Relaxed structures from a DFT study of CH3CH(CH3)O adsorbed on Cu(111)

They can include metastable forms and reference structures, such as a clean host or a free molecule. Learned potentials proposed many of the starting structures, and made any amorphous part.

A slab (C3Cu64H7O), relaxed in rev-vdW-DF2 with the first 32 atoms held:
75
Lattice="10.2041 0 0 -5.102 8.837 0 0 0 25" pbc="T T F"
Cu 1.276 0.736 6
Cu 3.826 0.736 6
Cu 6.378 0.736 6
Cu 8.929 0.736 6
Cu 0 2.946 6
Cu 2.551 2.946 6
Cu 5.102 2.946 6
Cu 7.653 2.946 6
Cu -1.276 5.155 6
Cu 1.275 5.155 6
Cu 3.826 5.155 6
Cu 6.378 5.155 6
Cu -2.551 7.364 6
Cu 0 7.364 6
Cu 2.551 7.364 6
Cu 5.102 7.364 6
Cu 0 0 8.083
Cu 2.551 0 8.083
Cu 5.102 0 8.083
Cu 7.653 0 8.083
Cu -1.276 2.209 8.083
Cu 1.275 2.209 8.083
Cu 3.826 2.209 8.083
Cu 6.378 2.209 8.083
Cu -2.551 4.418 8.083
Cu 0 4.418 8.083
Cu 2.551 4.418 8.083
Cu 5.102 4.418 8.083
Cu -3.827 6.628 8.083
Cu -1.276 6.628 8.083
Cu 1.276 6.628 8.083
Cu 3.826 6.628 8.083
Cu 2.521 1.485 10.14
Cu 7.628 1.487 10.146
Cu 3.801 3.702 10.14
Cu 6.351 3.701 10.141
Cu 5.074 5.913 10.135
Cu -3.86 8.114 10.134
Cu -1.305 8.114 10.14
Cu 1.251 8.116 10.145
Cu 3.803 8.114 10.135
Cu -0.031 1.506 10.171
Cu 5.073 1.49 10.15
Cu -1.294 3.703 10.168
Cu 1.24 3.703 10.165
Cu -2.563 5.898 10.171
Cu -0.028 5.896 10.168
Cu 2.507 5.902 10.171
Cu 1.253 0.735 12.201
Cu 8.884 0.734 12.204
Cu 3.792 0.755 12.216
Cu 6.34 0.758 12.216
Cu -0.038 2.874 12.249
Cu 2.558 2.942 12.172
Cu 7.582 2.943 12.18
Cu 5.069 2.966 12.216
Cu 3.817 5.176 12.201
Cu 6.32 5.177 12.208
Cu -2.6 7.403 12.205
Cu -0.032 7.428 12.176
Cu 2.532 7.405 12.202
Cu 5.068 7.384 12.211
Cu -1.386 5.218 12.256
Cu 1.318 5.225 12.25
O -0.022 4.431 13.534
C -0.001 4.421 14.981
H 1.301 2.687 15.053
H 2.152 4.258 15.13
H -1.011 6.337 15.109
H 0.774 6.434 15.157
H -0.895 3.852 15.299
C 1.254 3.709 15.46
C -0.1 5.85 15.491
H 1.27 3.646 16.558
H -0.131 5.869 16.59

A slab (C3Cu64H7O), relaxed in rev-vdW-DF2 with the first 32 atoms held:
75
Lattice="10.2041 0 0 -5.102 8.837 0 0 0 25" pbc="T T F"
Cu 1.276 0.736 6
Cu 3.826 0.736 6
Cu 6.378 0.736 6
Cu 8.929 0.736 6
Cu 0 2.946 6
Cu 2.551 2.946 6
Cu 5.102 2.946 6
Cu 7.653 2.946 6
Cu -1.276 5.155 6
Cu 1.275 5.155 6
Cu 3.826 5.155 6
Cu 6.378 5.155 6
Cu -2.551 7.364 6
Cu 0 7.364 6
Cu 2.551 7.364 6
Cu 5.102 7.364 6
Cu 0 0 8.083
Cu 2.551 0 8.083
Cu 5.102 0 8.083
Cu 7.653 0 8.083
Cu -1.276 2.209 8.083
Cu 1.275 2.209 8.083
Cu 3.826 2.209 8.083
Cu 6.378 2.209 8.083
Cu -2.551 4.418 8.083
Cu 0 4.418 8.083
Cu 2.551 4.418 8.083
Cu 5.102 4.418 8.083
Cu -3.827 6.628 8.083
Cu -1.276 6.628 8.083
Cu 1.276 6.628 8.083
Cu 3.826 6.628 8.083
Cu -0.024 1.486 10.135
Cu 2.518 1.486 10.135
Cu 5.072 1.487 10.141
Cu 7.628 1.488 10.146
Cu -1.301 3.695 10.145
Cu 3.796 3.695 10.14
Cu -2.578 5.911 10.14
Cu 5.076 5.912 10.14
Cu -3.855 8.123 10.134
Cu 1.244 3.716 10.171
Cu 6.348 3.699 10.15
Cu -0.019 5.913 10.168
Cu 2.515 5.912 10.165
Cu -1.289 8.108 10.171
Cu 1.248 8.106 10.168
Cu 3.782 8.111 10.171
Cu 1.24 0.757 12.211
Cu 3.777 0.776 12.208
Cu 6.344 0.8 12.18
Cu 8.907 0.776 12.204
Cu -0.045 2.943 12.202
Cu 2.527 2.945 12.202
Cu 5.067 2.964 12.217
Cu 7.615 2.967 12.216
Cu -1.348 5.151 12.176
Cu 3.832 5.152 12.172
Cu 6.344 5.176 12.216
Cu -2.61 7.388 12.205
Cu 2.593 7.433 12.249
Cu 5.091 7.385 12.202
Cu 1.235 5.084 12.252
Cu -0.111 7.43 12.254
O 1.25 6.644 13.534
C 1.264 6.638 14.982
H 2.446 4.832 15.144
H 3.411 6.334 15.061
H -0.901 6.601 15.104
H -0.127 4.99 15.162
H 1.331 7.697 15.295
C 2.492 5.885 15.468
C -0.037 6.039 15.491
H 2.552 5.908 16.567
H -0.071 6.062 16.59

A slab (C3Cu64H7O), relaxed in rev-vdW-DF2 with the first 32 atoms held:
75
Lattice="10.2041 0 0 -5.102 8.837 0 0 0 25" pbc="T T F"
Cu 1.276 0.736 6
Cu 3.826 0.736 6
Cu 6.378 0.736 6
Cu 8.929 0.736 6
Cu 0 2.946 6
Cu 2.551 2.946 6
Cu 5.102 2.946 6
Cu 7.653 2.946 6
Cu -1.276 5.155 6
Cu 1.275 5.155 6
Cu 3.826 5.155 6
Cu 6.378 5.155 6
Cu -2.551 7.364 6
Cu 0 7.364 6
Cu 2.551 7.364 6
Cu 5.102 7.364 6
Cu 0 0 8.083
Cu 2.551 0 8.083
Cu 5.102 0 8.083
Cu 7.653 0 8.083
Cu -1.276 2.209 8.083
Cu 1.275 2.209 8.083
Cu 3.826 2.209 8.083
Cu 6.378 2.209 8.083
Cu -2.551 4.418 8.083
Cu 0 4.418 8.083
Cu 2.551 4.418 8.083
Cu 5.102 4.418 8.083
Cu -3.827 6.628 8.083
Cu -1.276 6.628 8.083
Cu 1.276 6.628 8.083
Cu 3.826 6.628 8.083
Cu 7.625 1.495 10.135
Cu -1.308 3.696 10.135
Cu 1.245 3.697 10.141
Cu 3.802 3.697 10.145
Cu 6.355 3.696 10.134
Cu -0.03 5.905 10.14
Cu 5.077 5.906 10.145
Cu 1.25 8.121 10.14
Cu 3.799 8.12 10.141
Cu -0.012 1.48 10.172
Cu 2.523 1.478 10.168
Cu 5.059 1.484 10.171
Cu -2.582 5.925 10.171
Cu 2.522 5.909 10.15
Cu -3.844 8.123 10.168
Cu -1.31 8.121 10.165
Cu 3.871 0.806 12.247
Cu 6.368 0.757 12.204
Cu 8.871 0.761 12.206
Cu -0.049 2.985 12.206
Cu 2.518 3.01 12.176
Cu 5.083 2.987 12.201
Cu 7.619 2.966 12.211
Cu -1.298 5.155 12.204
Cu 1.241 5.175 12.217
Cu 3.79 5.177 12.216
Cu 6.334 5.153 12.202
Cu -2.589 7.295 12.25
Cu 0.007 7.361 12.176
Cu 2.518 7.385 12.217
Cu 5.031 7.362 12.176
Cu 1.165 0.802 12.26
O 2.533 0.016 13.534
C 2.558 0.009 14.981
H 3.51 1.956 15.081
H -3.782 7.069 15.097
H 1.725 1.996 15.175
H -4.684 8.61 15.187
H -1.623 8.306 15.273
C 2.625 1.441 15.487
C -3.76 8.094 15.497
H 2.684 1.462 16.585
H -3.745 8.038 16.596

A slab (C3Cu64H7O), relaxed in rev-vdW-DF2 with the first 32 atoms held:
75
Lattice="10.2041 0 0 -5.102 8.837 0 0 0 25" pbc="T T F"
Cu 1.276 0.736 6
Cu 3.826 0.736 6
Cu 6.378 0.736 6
Cu 8.929 0.736 6
Cu 0 2.946 6
Cu 2.551 2.946 6
Cu 5.102 2.946 6
Cu 7.653 2.946 6
Cu -1.276 5.155 6
Cu 1.275 5.155 6
Cu 3.826 5.155 6
Cu 6.378 5.155 6
Cu -2.551 7.364 6
Cu 0 7.364 6
Cu 2.551 7.364 6
Cu 5.102 7.364 6
Cu 0 0 8.083
Cu 2.551 0 8.083
Cu 5.102 0 8.083
Cu 7.653 0 8.083
Cu -1.276 2.209 8.083
Cu 1.275 2.209 8.083
Cu 3.826 2.209 8.083
Cu 6.378 2.209 8.083
Cu -2.551 4.418 8.083
Cu 0 4.418 8.083
Cu 2.551 4.418 8.083
Cu 5.102 4.418 8.083
Cu -3.827 6.628 8.083
Cu -1.276 6.628 8.083
Cu 1.276 6.628 8.083
Cu 3.826 6.628 8.083
Cu -0.028 1.492 10.138
Cu -1.304 3.699 10.135
Cu 1.246 3.7 10.137
Cu -2.577 5.906 10.14
Cu -0.029 5.908 10.135
Cu 2.52 5.906 10.138
Cu 5.074 5.91 10.148
Cu -3.857 8.115 10.148
Cu 3.801 8.115 10.149
Cu 2.537 1.482 10.162
Cu 5.074 1.489 10.172
Cu 7.612 1.482 10.162
Cu 3.812 3.69 10.162
Cu 6.338 3.693 10.163
Cu -1.305 8.129 10.164
Cu 1.247 8.131 10.164
Cu 1.222 0.754 12.204
Cu 8.913 0.752 12.205
Cu -0.035 2.966 12.208
Cu 2.479 2.987 12.179
Cu 7.656 2.989 12.178
Cu -1.308 5.174 12.208
Cu 1.241 5.176 12.208
Cu 3.784 5.193 12.204
Cu 6.348 5.195 12.202
Cu -0.036 7.34 12.183
Cu -2.6 7.369 12.204
Cu 2.529 7.37 12.208
Cu 5.067 7.385 12.219
Cu 3.735 0.712 12.257
Cu 6.401 0.724 12.256
Cu 5.076 3.038 12.259
O 5.059 1.498 13.576
C 5.044 1.513 15.021
H 2.879 1.615 15.103
H 7.197 1.755 15.137
H 3.699 3.203 15.164
H 6.274 3.285 15.193
H 5.074 0.455 15.344
C 3.752 2.154 15.502
C 6.285 2.234 15.526
H 3.697 2.141 16.601
H 6.324 2.216 16.625
